Relaxed point defects in In3AsP2 (Cc)

Each is one defect in a periodic cell, named by the atoms that it adds and removes. Nearby atoms may have rearranged, and its site needn't be the most stable one. Unless it was free, the lattice is the bulk crystal's, which may come from another functional.

One P vacancy (As8In24P15, charge +3), relaxed in r2SCAN+rVV10:
47
Lattice="-6.0694 6.312 6.8676 -6.0694 -6.312 6.8676 8.5021 6.312 6.8702" pbc="T T T"
In -1.16 -1.047 3.417
In -1.166 3.146 3.434
P -2.388 1.035 4.239
P 1.221 3.111 4.344
In -2.156 1.463 6.67
In -5.98 3.239 6.819
In 1.294 3.186 6.927
In 4.953 5.185 6.944
In -2.353 5.227 6.959
P 0.058 5.26 7.744
P 7.353 5.254 7.744
As 0.097 0.996 7.783
P -3.613 3.146 7.774
P 3.698 3.134 7.752
In -3.509 3.108 10.326
In 3.693 3.054 10.299
In 0.022 5.266 10.284
In 0.059 9.381 10.329
In -7.238 1.065 10.363
In 0.047 1.139 10.399
In -3.515 7.414 10.407
In 3.687 7.467 10.351
In -3.673 -1.048 10.839
P -8.462 3.195 11.118
As -4.779 5.244 11.142
As 2.529 5.248 11.13
As -8.481 -1.063 11.205
As -1.14 -1.07 11.165
P 2.462 1.03 11.163
P -4.836 1.116 11.203
P -1.143 3.2 11.2
P -1.131 7.341 11.202
P 2.459 9.509 11.164
In -8.184 2.795 13.551
In 2.02 5.209 13.63
In 2.419 1.018 13.687
In -4.726 5.185 13.732
In -1.225 7.361 13.747
In -4.821 1.047 13.783
In -1.169 3.191 13.75
As -2.351 1.038 14.613
P 1.253 3.077 14.632
P -5.977 3.165 14.642
P -2.356 5.259 14.616
As 1.275 7.442 14.63
As -9.712 1.066 14.658
In -2.437 5.266 17.152

One P vacancy (As8In24P15, charge +1), relaxed in r2SCAN+rVV10:
47
Lattice="-6.0694 6.312 6.8676 -6.0694 -6.312 6.8676 8.5021 6.312 6.8702" pbc="T T T"
In -1.233 -1.041 3.394
In -1.15 3.101 3.456
P -2.437 1.033 4.274
P 1.257 3.213 4.282
In -2.28 1.34 6.758
In 1.308 3.246 6.848
In 4.829 5.211 6.848
In -6.055 3.203 6.882
In -2.316 5.206 6.969
In -5.586 -1.105 7.256
P 3.697 3.11 7.749
P 7.256 5.264 7.704
As 0.089 1.049 7.751
P -3.645 3.171 7.792
P 0.099 5.262 7.831
In -3.809 -1.056 9.905
In 3.639 3.127 10.311
In 0.045 9.449 10.328
In -7.221 1.12 10.371
In 0.036 1.074 10.395
In -3.563 3.083 10.357
In 0.076 5.263 10.423
In -3.564 7.433 10.423
In 3.63 7.402 10.368
As -1.346 -1.064 11.041
P -4.804 1.003 11.142
P -8.506 3.202 11.144
As -4.826 5.246 11.139
As -8.446 -1.059 11.219
P 2.451 1.042 11.192
P -1.156 3.178 11.208
P -1.145 7.363 11.203
P 2.445 9.503 11.194
As 2.557 5.248 11.401
In -8.303 2.904 13.628
In -4.824 1.007 13.713
In 2.373 1.057 13.746
In -4.773 5.194 13.745
In -1.083 3.257 13.761
In -1.17 7.329 13.754
As -2.358 1.102 14.611
P -5.999 3.135 14.615
P -2.381 5.265 14.641
As 1.323 7.315 14.635
As -9.721 1.015 14.667
P 1.328 3.199 14.651
In -2.423 5.267 17.208

One P vacancy (As8In24P15, charge -1), relaxed in r2SCAN+rVV10:
47
Lattice="-6.0694 6.312 6.8676 -6.0694 -6.312 6.8676 8.5021 6.312 6.8702" pbc="T T T"
In -0.692 2.697 3.441
In -1.221 -1.154 3.478
In 2.006 1.252 3.46
P -2.386 0.942 4.388
In 1.451 3.571 6.461
In -2.422 -3.1 6.931
In -5.985 3.188 6.893
In -2.307 5.145 6.87
In 5.017 5.252 6.895
In -5.984 -1.104 6.998
In -2.398 0.939 6.983
As 0.182 1.296 7.529
P -3.572 3.091 7.742
P 3.699 3.212 7.705
P 0.068 5.33 7.773
P 7.391 5.272 7.774
P -3.641 -1.127 8.032
In 0.156 1.17 10.193
In -3.532 3.066 10.297
In 3.625 3.153 10.285
In -0.135 5.393 10.34
In 0.008 9.46 10.339
In -7.276 1.039 10.414
In 3.729 7.415 10.365
In -3.801 -1.219 10.777
As -8.219 -1.35 11.109
As -1.149 -0.949 11.131
P 2.553 0.966 11.084
P -1.452 7.494 11.137
P -4.848 1.1 11.21
P -8.544 3.127 11.215
P -1.114 3.172 11.162
As -4.801 5.166 11.175
As 2.404 5.307 11.222
P 2.462 9.478 11.189
In 2.481 1.031 13.637
In -1.095 3.184 13.739
In -1.248 7.401 13.702
In -4.897 1.154 13.758
In -4.787 5.273 13.793
As -9.65 0.99 14.574
As -2.38 1.069 14.607
P 1.316 3.075 14.614
P -6.058 3.228 14.645
P -2.342 5.247 14.585
As 1.225 7.381 14.63
In -2.271 5.159 17.142

One P vacancy (As8In24P15, charge -3), relaxed in r2SCAN+rVV10:
47
Lattice="-6.0694 6.312 6.8676 -6.0694 -6.312 6.8676 8.5021 6.312 6.8702" pbc="T T T"
In -1.227 -1.048 3.492
In 2.002 1.426 3.856
P -2.25 1.175 4.275
In 1.577 3.239 6.391
In -5.986 -5.279 6.846
In -5.928 -1.1 6.895
In -2.364 1.002 6.862
In -5.981 3.198 6.887
In -2.319 5.239 6.923
In 4.967 5.197 6.887
In -2.413 -3.115 6.968
As 0.151 1.188 7.672
P -3.565 3.122 7.721
P 0.131 5.162 7.691
P 3.766 3.138 7.808
P 7.363 5.269 7.769
P -3.588 -1.036 7.894
In -6.611 -3.222 10.156
In 0.034 1.025 10.304
In -3.579 3.074 10.283
In -0.056 5.336 10.251
In 3.818 7.471 10.342
In -7.263 1.101 10.428
In 3.671 3.11 10.351
In -0.013 9.421 10.373
In -4.172 -1.378 10.615
As -8.328 -1.214 11.14
As -1.371 -1.079 11.135
P -1.151 3.167 11.11
As 2.477 5.336 11.139
P 2.487 0.972 11.152
P -4.835 1.076 11.197
As -4.799 5.2 11.173
P -1.353 7.383 11.155
P 2.456 9.484 11.182
P -8.498 3.182 11.258
In -1.138 3.208 13.661
In -1.182 7.364 13.713
In -4.894 1.047 13.753
In -4.833 5.211 13.798
P 1.273 3.132 14.48
As -2.365 1.072 14.582
P -2.374 5.246 14.588
As 1.285 7.358 14.639
P -6.04 3.136 14.671
As -9.658 1.043 14.795
In -2.329 5.216 17.155

One P vacancy (As8In24P15, charge -2, atomic moments summing to 0.5 μB), relaxed in r2SCAN+rVV10:
47
Lattice="-6.0694 6.312 6.8676 -6.0694 -6.312 6.8676 8.5021 6.312 6.8702" pbc="T T T"
In -0.582 2.976 3.381
In -1.228 -1.083 3.487
In 2.012 1.353 3.721
P -2.286 1.105 4.316
In 1.495 3.334 6.429
In -5.993 -5.286 6.829
In -5.95 -1.094 6.927
In -2.377 0.984 6.905
In -5.979 3.197 6.896
In -2.315 5.208 6.914
In 4.98 5.219 6.888
In -2.424 -3.11 6.95
As 0.161 1.205 7.629
P -3.565 3.112 7.737
P 0.113 5.218 7.721
P 3.731 3.161 7.751
P 7.368 5.269 7.77
P -3.612 -1.066 7.935
In 0.074 1.069 10.281
In -3.55 3.069 10.295
In 3.634 3.125 10.318
In -0.081 5.354 10.289
In -7.268 1.096 10.424
In 3.792 7.459 10.354
In -0.01 9.44 10.361
In -4.066 -1.322 10.66
As -8.288 -1.246 11.137
As -1.314 -1.036 11.132
P 2.51 0.966 11.134
P -1.125 3.169 11.148
P -4.842 1.095 11.204
P -8.534 3.17 11.234
As -4.804 5.176 11.176
As 2.452 5.333 11.167
P -1.384 7.422 11.155
P 2.455 9.482 11.191
In -1.11 3.198 13.714
In -1.203 7.371 13.713
In -4.893 1.083 13.756
In -4.812 5.216 13.795
As -2.368 1.072 14.596
P 1.314 3.115 14.551
P -2.361 5.245 14.595
As 1.263 7.37 14.638
As -9.652 1.025 14.731
P -6.054 3.161 14.663
In -2.31 5.192 17.157

One P vacancy (As8In24P15, atomic moments summing to 0.5 μB), relaxed in r2SCAN+rVV10:
47
Lattice="-6.0694 6.312 6.8676 -6.0694 -6.312 6.8676 8.5021 6.312 6.8702" pbc="T T T"
In -1.221 -1.121 3.468
In -0.798 2.858 3.47
P -2.356 0.988 4.382
In 1.396 3.423 6.534
In -2.402 -3.085 6.895
In -5.992 3.189 6.894
In -2.334 5.173 6.938
In 4.995 5.232 6.906
In -5.986 -1.101 6.964
In -2.41 0.976 6.966
As 0.151 1.22 7.582
P 3.691 3.18 7.684
P 0.076 5.293 7.738
P -3.586 3.104 7.761
P 7.374 5.265 7.769
P -3.631 -1.109 7.953
In 0.119 1.149 10.238
In -3.537 3.075 10.312
In 3.624 3.133 10.277
In -0.084 5.341 10.325
In 0.042 9.431 10.313
In -7.266 1.069 10.403
In 3.746 7.435 10.352
In -3.94 7.572 10.363
In -3.773 -1.205 10.634
As -1.154 -1.015 11.143
P 2.524 0.978 11.11
P -1.371 7.454 11.128
As -8.288 -1.255 11.166
P -4.843 1.073 11.206
P -8.538 3.147 11.189
P -1.117 3.171 11.184
As -4.807 5.202 11.177
As 2.44 5.305 11.195
P 2.471 9.479 11.193
In 2.452 1.027 13.664
In -1.221 7.38 13.699
In -4.88 1.118 13.75
In -1.1 3.191 13.762
In -4.781 5.24 13.793
As -9.673 1.049 14.589
As -2.372 1.064 14.603
P 1.325 3.098 14.628
P -6.049 3.193 14.622
P -2.345 5.253 14.593
As 1.239 7.375 14.628
In -2.312 5.183 17.145

One P vacancy (As8In24P15, charge +2, atomic moments summing to 0.4 μB), relaxed in r2SCAN+rVV10:
47
Lattice="-6.0694 6.312 6.8676 -6.0694 -6.312 6.8676 8.5021 6.312 6.8702" pbc="T T T"
In -1.199 -1.046 3.397
In -1.168 3.106 3.451
P -2.421 1.023 4.263
P 1.23 3.133 4.314
In -2.245 1.373 6.728
In -6.015 3.221 6.85
In 1.303 3.214 6.882
In -2.316 5.218 6.946
In 4.874 5.201 6.901
In -5.972 -1.116 7.009
P 3.701 3.111 7.741
P 7.294 5.252 7.717
As 0.089 1.025 7.76
P -3.627 3.173 7.778
P 0.087 5.26 7.784
In -3.532 3.106 10.333
In 3.665 3.093 10.292
In 0.038 5.265 10.349
In 3.657 7.422 10.347
In 0.069 9.412 10.319
In -3.721 -1.056 10.414
In -7.241 1.108 10.379
In 0.058 1.113 10.387
In -3.537 7.405 10.406
As -1.21 -1.067 11.112
P -8.493 3.207 11.138
As -4.808 5.24 11.145
As -8.456 -1.063 11.202
P 2.466 1.034 11.177
P -4.828 1.082 11.172
P -1.146 3.186 11.198
As 2.525 5.244 11.247
P -1.135 7.357 11.197
P 2.463 9.5 11.177
In -8.287 2.906 13.614
In -4.831 1.031 13.741
In 2.398 1.025 13.718
In -1.114 3.232 13.745
In -4.747 5.19 13.745
In -1.182 7.334 13.742
As -2.361 1.082 14.601
P 1.288 3.119 14.647
P -5.998 3.152 14.622
P -2.364 5.26 14.626
As 1.304 7.384 14.642
As -9.715 1.029 14.658
In -2.425 5.262 17.177

P in place of one As atom (As7In24P17, charge +2), loosely relaxed in r2SCAN+rVV10:
48
Lattice="-6.0694 6.312 6.8676 -6.0694 -6.312 6.8676 8.5021 6.312 6.8702" pbc="T T T"
In -1.214 -1.069 3.413
P 0.896 3.138 3.438
In -1.702 3.11 3.645
P -2.525 0.907 4.362
In -2.389 1.081 6.885
In -5.977 3.213 6.869
In 5.021 5.233 6.885
In -5.851 -5.297 6.958
In -5.869 -1.076 6.998
In -2.331 5.196 6.951
In 1.35 3.217 7.232
P -3.443 -1.037 7.689
As 0.089 1.045 7.741
P -3.572 3.142 7.749
P 3.796 3.155 7.735
P 0.082 5.3 7.747
P 7.406 5.286 7.745
P -6.435 -3.193 8.35
In -3.705 -1.054 10.2
In -3.623 7.398 10.173
In -7.213 1.132 10.312
In -3.621 3.097 10.297
In 3.702 3.098 10.318
In -0.077 5.301 10.334
In 0.062 9.419 10.268
In 0.004 1.083 10.402
In 3.568 7.341 10.461
As -1.246 -1.108 11.148
As -4.813 5.269 11.138
P -1.257 7.417 11.137
As -8.589 -0.912 11.227
P -4.822 1.028 11.153
P -8.47 3.169 11.158
P -1.21 3.18 11.183
P 2.434 9.491 11.189
P 2.395 1.12 11.27
As 2.371 5.158 11.253
In -4.809 1.065 13.697
In -8.379 3.158 13.712
In -1.499 3.211 13.685
In -4.756 5.201 13.746
In -1.165 7.357 13.682
P -9.492 1.021 14.533
P -5.974 3.136 14.585
As 1.298 7.371 14.58
As -2.35 0.999 14.69
P -2.366 5.335 14.677
In -2.553 5.326 17.248

P in place of one As atom (As15In48P33), relaxed in r2SCAN+rVV10:
96
Lattice="4.853 0 -13.7365 -14.5715 0 -0.0027 -7.2857 12.624 -0.0013" pbc="T T T"
In -9.657 1.049 -13.716
In -2.428 1.048 -13.736
In -6.029 3.158 -13.713
In 1.294 3.206 -13.728
In -9.648 5.206 -13.671
In -2.369 5.197 -13.676
In -6.075 7.348 -13.735
In -13.361 7.373 -13.736
In -9.652 9.531 -13.733
In -2.359 9.521 -13.726
In -5.995 11.52 -13.673
In -13.32 11.572 -13.658
P -7.239 1.066 -12.856
As 0.05 1.064 -12.857
P -10.87 3.124 -12.853
P -3.614 3.126 -12.854
P -7.234 5.244 -12.856
P 0.05 5.266 -12.858
As -10.881 7.38 -12.86
As -3.596 7.373 -12.858
P -7.242 9.445 -12.857
P -14.526 9.469 -12.855
P -10.895 11.587 -12.858
P -3.578 11.587 -12.853
In -7.219 1.107 -10.301
In -10.86 3.104 -10.296
In -3.573 3.102 -10.298
In -7.29 5.263 -10.303
In -0.003 5.265 -10.302
In -14.505 9.415 -10.298
In -7.219 9.414 -10.297
In -10.93 11.577 -10.306
In -3.644 11.574 -10.299
In 0.067 1.107 -10.238
In -10.862 7.419 -10.241
In -3.577 7.42 -10.239
P -4.816 1.047 -9.435
P 2.48 1.047 -9.417
P -8.452 3.167 -9.433
P -1.171 3.177 -9.417
As -12.097 5.249 -9.423
As -4.811 5.248 -9.428
P -8.451 7.358 -9.416
P -1.166 7.36 -9.416
P -12.101 9.49 -9.422
P -4.816 9.489 -9.417
As -15.733 11.57 -9.439
As -8.454 11.56 -9.426
In -12.145 1.048 -6.866
In -4.861 1.048 -6.878
In -8.425 3.201 -6.873
In -1.145 3.209 -6.86
In -15.788 7.364 -6.864
In -8.502 7.356 -6.862
In -12.071 9.52 -6.865
In -4.787 9.521 -6.859
In -12.076 5.204 -6.804
In -4.789 5.206 -6.809
In -15.714 11.524 -6.817
In -8.434 11.517 -6.806
As -9.668 1.063 -5.993
As -2.383 1.063 -5.989
P -13.314 3.134 -5.983
P -6.025 3.135 -5.987
P -9.662 5.253 -5.986
P -2.378 5.265 -5.985
As -13.309 7.377 -5.991
As -6.023 7.375 -5.99
P -9.67 9.445 -5.983
P -16.954 9.456 -5.984
P -13.303 11.575 -5.992
P -6.022 11.576 -5.984
In -9.646 1.106 -3.374
In -2.355 1.107 -3.365
In -13.286 3.1 -3.426
In -5.997 3.1 -3.43
In -9.715 5.255 -3.427
In -2.427 5.265 -3.431
In -13.29 7.419 -3.372
In -6.004 7.419 -3.371
In -16.931 9.423 -3.422
In -9.642 9.412 -3.427
In -13.353 11.578 -3.438
In -6.071 11.577 -3.431
P -7.233 1.046 -2.553
As -14.521 5.247 -2.555
As -7.233 5.245 -2.559
P -10.877 7.356 -2.553
P -3.591 7.361 -2.551
P -14.524 9.493 -2.553
As -10.876 11.558 -2.556
P 0.058 1.046 -2.537
P -10.887 3.168 -2.539
P -3.595 3.178 -2.549
P -7.24 9.49 -2.547
As -18.169 11.568 -2.545

As in place of one In atom (As9In23P16, charge +4), relaxed in r2SCAN+rVV10:
48
Lattice="-6.0694 6.312 6.8676 -6.0694 -6.312 6.8676 8.5021 6.312 6.8702" pbc="T T T"
In -1.197 -1.061 3.411
As -1.439 3.129 3.579
P -2.395 1.128 4.306
In -5.957 -5.413 6.905
In -2.38 1.146 6.904
In -6.017 3.199 6.9
In 4.937 5.208 6.904
In -5.928 -0.977 6.977
In -2.288 5.093 7.001
In 1.352 3.208 7.385
P -3.495 -1.004 7.661
As 0.078 1.028 7.754
P -3.627 3.132 7.786
P 3.782 3.138 7.809
P 7.322 5.243 7.758
P 0.095 5.307 7.789
P -6.471 -3.204 8.346
P -5.191 -3.186 10.198
In -3.701 -0.937 10.188
In -3.622 7.248 10.21
In -7.202 1.156 10.345
In -3.579 3.087 10.323
In 0.022 9.41 10.296
In 0.013 1.028 10.408
In 3.695 3.098 10.378
In -0.039 5.347 10.369
In 3.619 7.447 10.426
P -1.148 3.177 11.146
As -8.498 -1.079 11.221
As -1.281 -1.126 11.174
P -4.832 1.058 11.208
P 2.43 1.059 11.237
P -8.481 3.196 11.194
As -4.835 5.206 11.206
As 2.441 5.231 11.241
P -1.282 7.417 11.183
P 2.39 9.484 11.233
In -1.532 3.201 13.608
In -4.811 1.067 13.748
In -8.334 3.24 13.726
In -1.222 7.357 13.716
In -4.748 5.191 13.816
As -9.528 1.034 14.482
P -5.974 3.135 14.63
As 1.23 7.392 14.627
As -2.34 1.022 14.683
P -2.346 5.296 14.681
In -2.532 5.232 17.224

As in place of one In atom (As9In23P16), relaxed in r2SCAN+rVV10:
48
Lattice="-6.0694 6.312 6.8676 -6.0694 -6.312 6.8676 8.5021 6.312 6.8702" pbc="T T T"
In -1.193 -1.048 3.445
In -1.13 3.125 3.449
P -2.352 1.056 4.316
P 1.277 3.192 4.314
In -6.06 -5.228 6.888
As -5.942 -1.137 6.919
In -2.366 1.054 6.877
In -5.986 3.17 6.881
In 1.325 3.225 6.875
In -2.377 5.204 6.938
In 4.975 5.2 6.952
P 0.042 5.255 7.735
P -3.505 -1.044 7.757
As 0.099 1.087 7.755
P -3.585 3.117 7.754
P 3.733 3.126 7.761
P 7.387 5.259 7.763
In -3.59 -1.047 10.301
In -3.565 3.098 10.31
In 3.735 3.103 10.321
In -0.008 5.264 10.288
In 0.089 9.41 10.311
In -7.195 1.078 10.368
In 0.082 1.111 10.373
In -3.572 7.424 10.363
In 3.733 7.419 10.381
As -8.459 -1.065 11.193
As -1.13 -1.067 11.198
P -4.785 1.036 11.183
P 2.488 1.063 11.201
P -8.426 3.165 11.175
P -1.165 3.178 11.186
As -4.788 5.247 11.188
As 2.465 5.249 11.174
P -1.16 7.361 11.179
P 2.485 9.48 11.195
In -4.828 1.025 13.743
In -8.371 3.209 13.739
In -1.156 3.215 13.741
In -1.215 7.334 13.727
In -4.781 5.205 13.807
As -9.646 1.086 14.612
As -2.347 1.053 14.627
P -5.981 3.115 14.624
P 1.242 3.204 14.618
P -2.382 5.259 14.638
As 1.272 7.287 14.599
In -2.431 5.269 17.193

As in place of one In atom (As9In23P16, charge +1, atomic moments summing to 0.6 μB), relaxed in r2SCAN+rVV10:
48
Lattice="-6.0694 6.312 6.8676 -6.0694 -6.312 6.8676 8.5021 6.312 6.8702" pbc="T T T"
In -1.202 -1.055 3.422
In -1.118 3.133 3.451
P -2.356 1.055 4.284
P 1.269 3.167 4.326
In -2.432 1.06 6.837
In -6.047 -5.274 6.86
As -5.978 -1.123 6.912
In -5.974 3.205 6.857
In 1.292 3.185 6.886
In 4.912 5.189 6.919
In -2.329 5.193 6.953
P -3.647 -1.065 7.706
As 0.032 1.046 7.744
P 7.328 5.253 7.738
P -3.591 3.127 7.755
P 3.704 3.11 7.769
P 0.084 5.251 7.779
In -3.659 -1.057 10.301
In -3.571 3.096 10.311
In 3.731 3.063 10.326
In -0.023 5.255 10.334
In 0.064 9.412 10.3
In -7.192 1.061 10.381
In 0.056 1.095 10.36
In -3.574 7.409 10.367
In 3.731 7.44 10.385
P -8.433 3.157 11.149
As -8.459 -1.074 11.2
As -1.18 -1.074 11.162
P -4.794 1.041 11.193
P 2.464 1.036 11.183
P -1.173 3.16 11.193
As -4.804 5.239 11.174
As 2.491 5.238 11.223
P -1.165 7.363 11.187
P 2.462 9.486 11.181
In -8.428 3.171 13.705
In -1.148 3.221 13.741
In -1.225 7.319 13.73
In -4.845 1.045 13.752
In -4.798 5.193 13.792
As -9.653 1.048 14.617
As -2.358 1.058 14.633
P -6.039 3.129 14.614
P 1.3 3.213 14.594
P -2.394 5.249 14.633
As 1.296 7.296 14.593
In -2.427 5.259 17.184

As in place of one In atom (As9In23P16, charge +3, atomic moments summing to 0.6 μB), loosely relaxed in r2SCAN+rVV10:
48
Lattice="-6.0694 6.312 6.8676 -6.0694 -6.312 6.8676 8.5021 6.312 6.8702" pbc="T T T"
In -1.228 -1.041 3.428
As -1.488 3.111 3.542
P -2.46 1.055 4.347
In -5.916 -5.385 6.903
In -2.379 1.132 6.896
In -6.006 3.204 6.906
In 4.967 5.219 6.914
In -5.893 -0.996 6.969
In -2.279 5.097 6.969
In 1.373 3.201 7.369
P -3.469 -0.995 7.674
As 0.082 1.033 7.758
P -3.609 3.133 7.787
P 3.805 3.139 7.805
P 0.103 5.292 7.782
P 7.351 5.263 7.765
P -6.409 -3.201 8.283
P -5.178 -3.183 10.146
In -3.714 -0.973 10.192
In -3.629 7.296 10.213
In -3.61 3.092 10.328
In 0.025 9.411 10.299
In -0.008 1.043 10.411
In -7.237 1.133 10.362
In 3.696 3.101 10.382
In -0.063 5.329 10.361
In 3.605 7.424 10.445
As -1.285 -1.123 11.179
As -8.549 -1.026 11.236
P -4.846 1.045 11.199
P 2.406 1.072 11.237
P -8.475 3.196 11.187
P -1.18 3.178 11.164
As -4.845 5.23 11.195
As 2.411 5.222 11.238
P -1.279 7.413 11.184
P 2.392 9.49 11.232
In -1.498 3.204 13.645
In -4.812 1.064 13.739
In -8.348 3.233 13.725
In -1.191 7.35 13.723
In -4.747 5.191 13.803
As -9.491 1.009 14.496
P -5.974 3.136 14.627
As 1.26 7.381 14.632
As -2.345 1.02 14.694
P -2.351 5.303 14.689
In -2.537 5.261 17.242

As in place of one In atom (As9In23P16, charge -2), loosely relaxed in r2SCAN+rVV10:
48
Lattice="-6.0694 6.312 6.8676 -6.0694 -6.312 6.8676 8.5021 6.312 6.8702" pbc="T T T"
In -1.318 -0.864 3.51
P -2.316 1.383 4.229
P 1.51 3.197 4.473
In -2.531 1.009 6.722
In -2.386 -3.11 6.897
In -6.06 3.208 6.893
In -2.42 5.148 6.909
In 4.894 5.202 6.942
In -6.054 -1.175 6.973
In 1.309 3.152 6.971
As -0.044 1.043 7.748
P -3.657 3.091 7.747
P -3.618 -1.063 7.768
P 3.716 3.106 7.82
P -0.006 5.212 7.755
P 7.297 5.257 7.8
As -6.632 -2.689 10.007
In -3.638 -1.032 10.326
In -3.656 3.076 10.292
In -0.011 5.192 10.316
In 0.064 9.392 10.33
In -7.274 1.068 10.392
In 0.123 1.093 10.367
In 3.766 3.089 10.378
In -3.563 7.393 10.408
In 3.776 7.347 10.481
As -8.402 -1.182 11.15
P -1.247 3.12 11.12
As -1.123 -1.048 11.186
P -4.851 1.031 11.213
P 2.552 0.992 11.165
P -8.406 3.219 11.212
As -4.864 5.24 11.177
As 2.453 5.202 11.191
P -1.14 7.309 11.193
P 2.445 9.432 11.202
In 2.373 1.024 13.721
In -1.224 3.128 13.672
In -4.889 1.004 13.774
In -4.833 5.209 13.806
In -1.232 7.322 13.757
P 1.152 3.09 14.457
As -9.701 1.039 14.626
P -6.052 3.113 14.638
P -2.41 5.207 14.601
As 1.241 7.35 14.629
As -2.434 1.03 14.671
In -2.394 5.159 17.17

As in place of one In atom (As9In23P16, charge -1, atomic moments summing to 0.5 μB), loosely relaxed in r2SCAN+rVV10:
48
Lattice="-6.0694 6.312 6.8676 -6.0694 -6.312 6.8676 8.5021 6.312 6.8702" pbc="T T T"
As -0.754 2.53 3.194
In -1.24 -1.032 3.474
P -2.437 1.07 4.338
P 1.377 3.214 4.373
In -2.36 5.184 6.793
In -2.379 -3.105 6.902
In -6.033 -1.077 6.942
In -2.476 1.074 6.893
In -6.03 3.23 6.899
In 1.321 3.256 6.91
In 4.918 5.24 6.959
As 0.024 1.115 7.744
P 0.027 5.286 7.749
P -3.612 -1.04 7.774
P -3.626 3.171 7.759
P 3.711 3.157 7.791
P 7.323 5.295 7.779
In -3.615 -0.989 10.34
In -3.612 3.144 10.308
In 0.005 5.265 10.302
In 0.07 9.455 10.326
In -7.278 0.964 10.424
In 0.116 1.138 10.365
In 3.759 3.111 10.353
In -3.529 7.443 10.374
In 3.662 7.465 10.39
As -8.269 -1.426 11.045
As -1.138 -1.012 11.203
P 2.535 1.033 11.17
P -4.834 1.086 11.189
P -8.419 3.137 11.215
P -1.194 3.186 11.156
As -4.812 5.296 11.203
As 2.485 5.251 11.187
P -1.119 7.37 11.198
P 2.454 9.542 11.209
In -4.865 1.069 13.746
In 2.424 1.075 13.729
In -1.182 3.257 13.705
In -4.811 5.245 13.826
In -1.213 7.371 13.75
P 1.214 3.151 14.545
As -9.657 1.035 14.603
As -2.393 1.106 14.627
P -6.038 3.161 14.639
P -2.4 5.287 14.632
As 1.251 7.399 14.654
In -2.285 5.252 17.213

As in place of one In atom (As17In47P32, charge +2), relaxed in r2SCAN+rVV10:
96
Lattice="4.853 0 -13.7365 -14.5715 0 -0.0027 -7.2857 12.624 -0.0013" pbc="T T T"
As -9.648 5.219 -13.691
In -2.39 5.201 -13.69
In -13.278 11.492 -13.695
In -5.99 11.542 -13.691
As 0.077 1.095 -12.858
P -3.638 3.139 -12.859
P -10.799 3.285 -12.921
P -7.398 5.26 -12.919
As -10.823 7.27 -12.907
As -3.631 7.366 -12.863
P -14.506 9.416 -12.856
P -10.865 11.537 -12.854
P -3.578 11.624 -12.856
As -7.219 1.039 -12.848
P 0.022 5.261 -12.841
P -7.223 9.466 -12.85
In -3.581 3.094 -10.3
In -10.823 3.161 -10.279
In -7.326 5.263 -10.283
In -0.03 5.264 -10.287
In -14.5 9.401 -10.296
In -7.201 9.439 -10.292
In -10.921 11.559 -10.297
In -3.637 11.595 -10.298
In -7.204 1.083 -10.229
In 0.071 1.122 -10.237
In -10.831 7.364 -10.209
In -3.585 7.428 -10.242
P 2.496 1.092 -9.453
As -4.824 5.248 -9.458
P -4.796 1.033 -9.428
P -8.435 3.16 -9.418
P -1.181 3.176 -9.413
As -12.123 5.247 -9.412
P -8.429 7.376 -9.422
P -1.174 7.36 -9.416
P -12.084 9.448 -9.45
P -4.803 9.505 -9.428
As -15.733 11.548 -9.435
As -8.445 11.572 -9.434
In -4.853 1.034 -6.875
In -12.136 1.077 -6.877
In -8.417 3.206 -6.854
In -1.153 3.204 -6.856
In -15.798 7.363 -6.866
In -8.482 7.363 -6.861
In -12.067 9.493 -6.868
In -4.783 9.538 -6.872
In -12.069 5.202 -6.785
In -4.794 5.204 -6.81
In -15.714 11.515 -6.817
In -8.428 11.517 -6.816
As -9.659 1.065 -6.006
As -2.379 1.057 -6
P -6.013 3.124 -5.996
P -13.328 3.156 -5.957
P -9.653 5.266 -6.005
P -2.365 5.263 -5.965
As -13.328 7.349 -5.967
As -6.005 7.386 -6.003
P -9.663 9.443 -5.999
P -16.956 9.451 -5.996
P -13.3 11.557 -6.009
P -6.015 11.597 -6.009
In -9.688 5.265 -3.46
In -16.939 9.432 -3.45
In -13.344 11.581 -3.46
In -6.061 11.57 -3.459
In -9.629 1.094 -3.393
In -2.368 1.093 -3.392
In -13.257 3.056 -3.403
In -6.012 3.099 -3.442
In -2.483 5.263 -3.41
In -6.014 7.424 -3.387
In -9.628 9.43 -3.448
In -13.26 7.466 -3.35
P -7.225 1.039 -2.559
P 0.043 1.036 -2.567
P -10.861 3.181 -2.576
P -3.602 3.162 -2.564
As -7.225 5.249 -2.564
P -10.855 7.356 -2.576
P -3.594 7.375 -2.566
P -14.537 9.501 -2.568
P -7.234 9.496 -2.558
As -18.166 11.568 -2.566
As -10.879 11.555 -2.564
As -14.517 5.249 -2.438
In -7.284 1.048 -0.008
In -14.51 1.058 -0.037
In -10.889 3.166 -0.041
In -3.585 3.257 -0.028
In -18.246 7.313 -0.038
In -10.955 7.395 -0.047
In -14.44 9.53 -0.035
In -7.219 9.527 -0.003

In in place of one As atom (As7In25P16, charge -2), loosely relaxed in r2SCAN+rVV10:
48
Lattice="-6.0694 6.312 6.8676 -6.0694 -6.312 6.8676 8.5021 6.312 6.8702" pbc="T T T"
In -1.181 -1.025 3.362
In -1.121 3.088 3.37
P -2.374 1.049 4.285
P 1.233 3.192 4.386
In -5.97 -1.15 6.936
In -2.492 1.033 6.85
In -5.965 3.245 6.876
In 1.292 3.192 6.915
In -2.3 5.221 6.927
In 4.877 5.169 6.921
P -3.561 -1.079 7.728
As -0.007 1.06 7.708
P -3.566 3.139 7.722
P 7.272 5.26 7.683
P 3.692 3.094 7.765
P 0.112 5.238 7.781
In -3.666 -1.074 10.281
In 0.017 1.113 10.316
In -3.601 3.134 10.279
In 3.742 3.091 10.321
In -0.004 5.292 10.325
In 0.075 9.397 10.325
In -7.208 1.104 10.383
In -3.552 7.446 10.413
In 3.718 7.418 10.352
As -8.409 -1.107 11.146
P 2.418 1.054 11.096
P -8.41 3.224 11.126
As -1.185 -1.072 11.166
P -4.787 1.052 11.193
P -1.195 3.191 11.171
As 2.49 5.241 11.179
As -4.814 5.256 11.233
P 2.49 9.496 11.183
P -1.132 7.369 11.282
In 2.393 1.046 13.665
In -8.368 3.174 13.707
In -1.189 3.242 13.73
In -4.854 1.046 13.757
In -4.78 5.216 13.831
In -1.109 7.358 13.808
In -9.698 1.059 14.621
As -2.371 1.063 14.599
P 1.196 3.133 14.555
P -5.967 3.157 14.646
P -2.371 5.3 14.632
As 1.368 7.374 14.635
In -2.398 5.282 17.188
